Relaxed structures: P63/mmc Be(10-10) on P21/c LaVO4(001)

6 cells of Be(10-10) on 1 of LaVO4(001), with [1-210] along [100]; the film is strained by +1.5% and −1.1% in the plane and +0.2% along its normal. The learned potential PET-MAD placed the film on the substrate, for up to three pairs of terminations. DFT then relaxed up to 6 Å on each side of the interface, with the rest of the substrate held and the rest of the film rigid, and the same atoms of each slab alone.

The interface (72 Be, 12 La, 48 O and 12 V atoms), relaxed in r2SCAN+rVV10:
144
Lattice="6.707 0 0 0 7.2579 0 0 0 44.8" pbc="T T F"
O 3.799 4.621 6.623
O 3.355 1.456 7.215
O 1.444 6.176 7.293
V 2.485 4.872 7.659
O 1.301 3.582 7.846
La 5.758 4.83 8.034
O 5.638 7.222 8.073
La 1.194 1.166 8.383
V 4.459 1.186 8.418
O 5.48 2.527 8.814
O 3.42 5.187 9.077
O 3.435 0.877 9.758
O 1.069 6.583 10.038
O 0.88 2.116 10.618
O 5.733 4.795 10.565
V 6.675 6.089 11.213
La 3.283 6.136 11.307
O 3.135 3.654 11.548
O 5.528 0.034 11.629
La 5.341 2.502 11.706
V 1.964 2.448 11.891
O 1.052 5.652 12.433
O 2.899 1.128 12.457
O 0.87 2.857 13.117
O 5.294 4.401 13.337
O 5.112 1.606 14.021
O 3.265 6.13 13.997
V 4.216 4.827 14.579
La 0.826 4.766 14.74
O 0.661 7.24 14.882
O 3.056 3.611 14.96
La 2.89 1.137 15.103
V 6.207 1.198 15.264
O 0.452 2.501 15.846
O 5.312 5.235 15.822
O 5.13 0.772 16.506
O 2.847 6.486 16.726
O 2.665 2.023 17.41
O 0.817 4.757 17.386
V 1.769 6.06 17.968
La 5.086 6.121 18.129
O 0.608 0.018 18.35
O 4.921 3.647 18.272
La 0.443 2.492 18.493
V 3.76 2.431 18.654
O 4.712 1.128 19.235
O 2.865 5.652 19.211
O 2.682 2.857 19.896
O 0.4 4.401 20.115
O 0.217 1.606 20.799
O 5.077 6.13 20.776
V 6.007 4.808 21.351
La 2.617 4.75 21.5
O 2.407 7.219 21.642
O 4.842 3.589 21.731
La 4.683 1.129 21.855
V 1.283 1.189 22.059
O 0.387 5.135 22.632
O 2.302 2.447 22.684
O 0.122 0.76 23.231
O 4.55 6.387 23.305
O 2.472 4.79 24.291
V 3.533 6.099 24.616
O 2.425 0.101 24.926
O 4.534 2.159 24.901
La 0.22 6.131 24.86
La 2.241 2.501 25.312
O 4.715 5.785 25.838
O 0.14 1.047 26.039
O 0.068 3.859 25.976
V 5.662 2.365 26.188
O 3.502 3.819 26.991
Be 4.467 5.061 27.202
Be 0.151 4.229 27.572
Be 0.177 0.768 27.67
Be 2.414 4.475 27.938
Be 4.594 0.778 27.992
Be 2.439 0.806 28.065
Be 3.595 2.669 28.203
Be 1.23 6.211 28.446
Be 1.254 2.531 28.549
Be 5.737 6.222 28.536
Be 5.797 2.476 28.593
Be 3.487 6.303 28.665
Be 1.249 4.36 29.75
Be 5.677 4.375 29.693
Be 1.219 0.748 29.811
Be 5.731 0.724 29.86
Be 3.525 0.762 29.904
Be 3.492 4.44 29.904
Be 2.381 2.586 30.393
Be 4.628 2.591 30.393
Be 0.147 2.573 30.484
Be 0.13 6.161 30.455
Be 2.349 6.203 30.483
Be 4.621 6.193 30.514
Be 0.144 0.75 31.774
Be 2.373 0.764 31.799
Be 4.609 0.757 31.802
Be 0.134 4.38 31.764
Be 2.363 4.386 31.786
Be 4.617 4.386 31.782
Be 1.256 2.571 32.43
Be 3.492 2.571 32.43
Be 5.727 2.571 32.43
Be 1.256 6.2 32.43
Be 3.492 6.2 32.43
Be 5.727 6.2 32.43
Be 1.256 0.757 33.728
Be 3.491 0.757 33.728
Be 5.727 0.757 33.728
Be 1.256 4.386 33.728
Be 3.491 4.386 33.728
Be 5.727 4.386 33.728
Be 0.138 2.571 34.357
Be 2.374 2.571 34.357
Be 4.61 2.571 34.357
Be 0.138 6.2 34.357
Be 2.374 6.2 34.357
Be 4.61 6.2 34.357
Be 0.138 0.756 35.681
Be 2.374 0.756 35.681
Be 4.61 0.756 35.681
Be 0.138 4.386 35.681
Be 2.374 4.386 35.681
Be 4.61 4.386 35.681
Be 1.255 2.571 36.287
Be 3.49 2.571 36.287
Be 5.726 2.571 36.287
Be 1.255 6.2 36.287
Be 3.49 6.2 36.287
Be 5.726 6.2 36.287
Be 1.256 0.759 37.647
Be 3.492 0.759 37.647
Be 5.728 0.759 37.647
Be 1.256 4.388 37.647
Be 3.492 4.388 37.647
Be 5.728 4.388 37.647
Be 0.141 2.574 38.187
Be 2.376 2.574 38.187
Be 4.612 2.574 38.187
Be 0.141 6.203 38.187
Be 2.376 6.203 38.187
Be 4.612 6.203 38.187

The slab of P21/c LaVO4(001) alone (12 La, 48 O and 12 V atoms), relaxed in r2SCAN+rVV10:
72
Lattice="6.707 0 0 0 7.2579 0 0 0 33.6" pbc="T T F"
O 3.799 4.621 6.811
O 3.355 1.456 7.403
O 1.444 6.176 7.481
V 2.485 4.872 7.847
O 1.301 3.582 8.034
La 5.758 4.83 8.222
O 5.638 7.222 8.261
La 1.194 1.166 8.571
V 4.459 1.186 8.605
O 5.48 2.527 9.002
O 3.42 5.187 9.265
O 3.435 0.877 9.946
O 1.069 6.583 10.226
O 0.88 2.116 10.806
O 5.733 4.795 10.752
V 6.675 6.089 11.401
La 3.283 6.136 11.495
O 3.135 3.654 11.736
O 5.528 0.034 11.816
La 5.341 2.502 11.894
V 1.964 2.448 12.079
O 2.899 1.128 12.645
O 1.052 5.652 12.621
O 0.87 2.857 13.305
O 5.294 4.401 13.525
O 5.112 1.606 14.209
O 3.265 6.13 14.185
V 4.216 4.827 14.767
La 0.826 4.766 14.928
O 3.056 3.611 15.148
O 0.661 7.24 15.07
La 2.89 1.137 15.291
V 6.207 1.198 15.452
O 0.452 2.501 16.034
O 5.312 5.235 16.01
O 5.13 0.772 16.694
O 2.847 6.486 16.914
O 2.665 2.023 17.598
O 0.817 4.757 17.574
V 1.769 6.06 18.156
La 5.086 6.121 18.317
O 0.608 0.018 18.538
O 4.921 3.647 18.46
La 0.443 2.492 18.681
V 3.76 2.431 18.841
O 4.712 1.128 19.423
O 2.865 5.652 19.399
O 2.682 2.857 20.084
O 0.4 4.401 20.303
O 0.217 1.606 20.987
O 5.077 6.13 20.963
V 6.021 4.818 21.533
La 2.648 4.769 21.718
O 2.457 7.236 21.808
O 4.856 3.605 21.88
La 4.7 1.115 22.102
V 1.299 1.179 22.213
O 0.408 5.173 22.799
O 2.225 2.488 22.854
O 0.209 0.681 23.399
O 4.532 6.356 23.659
O 4.534 2.044 24.343
O 2.504 4.716 24.646
V 3.523 6.064 25.015
La 0.07 6.081 25.055
O 2.343 0.033 25.353
La 2.203 2.42 25.389
O 6.66 3.657 25.544
V 5.469 2.375 25.753
O 6.488 1.058 26.13
O 4.637 5.807 26.214
O 4.16 2.653 26.787

The strained slab of P63/mmc Be(10-10) alone (72 Be atoms), relaxed in r2SCAN+rVV10:
72
Lattice="6.707 0 0 0 7.2579 0 0 0 24" pbc="T T F"
Be 0.14 0.742 6.905
Be 2.376 0.742 6.905
Be 4.612 0.743 6.905
Be 0.141 4.371 6.905
Be 2.376 4.371 6.905
Be 4.612 4.371 6.905
Be 1.258 2.557 7.408
Be 3.494 2.557 7.408
Be 5.73 2.557 7.408
Be 1.258 6.186 7.408
Be 3.494 6.186 7.408
Be 5.729 6.186 7.408
Be 1.258 0.742 8.785
Be 3.494 0.742 8.785
Be 5.729 0.742 8.785
Be 1.258 4.371 8.785
Be 3.494 4.371 8.785
Be 5.729 4.371 8.785
Be 0.14 2.556 9.372
Be 2.376 2.556 9.372
Be 4.611 2.556 9.372
Be 0.14 6.185 9.372
Be 2.375 6.185 9.372
Be 4.611 6.185 9.372
Be 0.14 0.741 10.717
Be 2.376 0.741 10.718
Be 4.611 0.741 10.718
Be 0.14 4.37 10.718
Be 2.376 4.37 10.717
Be 4.611 4.37 10.718
Be 1.258 2.555 11.351
Be 3.494 2.555 11.351
Be 5.729 2.555 11.351
Be 1.258 6.184 11.351
Be 3.494 6.184 11.351
Be 5.729 6.184 11.351
Be 1.258 0.741 12.65
Be 3.493 0.741 12.65
Be 5.729 0.741 12.65
Be 1.258 4.37 12.65
Be 3.493 4.37 12.65
Be 5.729 4.37 12.65
Be 0.14 2.556 13.278
Be 2.376 2.556 13.278
Be 4.612 2.556 13.278
Be 0.14 6.185 13.278
Be 2.376 6.185 13.278
Be 4.612 6.185 13.278
Be 0.14 0.741 14.602
Be 2.376 0.741 14.602
Be 4.612 0.741 14.602
Be 0.14 4.37 14.602
Be 2.376 4.37 14.602
Be 4.612 4.37 14.602
Be 1.257 2.555 15.208
Be 3.493 2.555 15.208
Be 5.728 2.555 15.208
Be 1.257 6.184 15.208
Be 3.493 6.184 15.208
Be 5.728 6.184 15.208
Be 1.259 0.744 16.569
Be 3.494 0.744 16.569
Be 5.73 0.744 16.569
Be 1.259 4.372 16.569
Be 3.494 4.372 16.569
Be 5.73 4.372 16.569
Be 0.143 2.558 17.109
Be 2.378 2.558 17.109
Be 4.614 2.558 17.109
Be 0.143 6.187 17.109
Be 2.378 6.187 17.109
Be 4.614 6.187 17.109
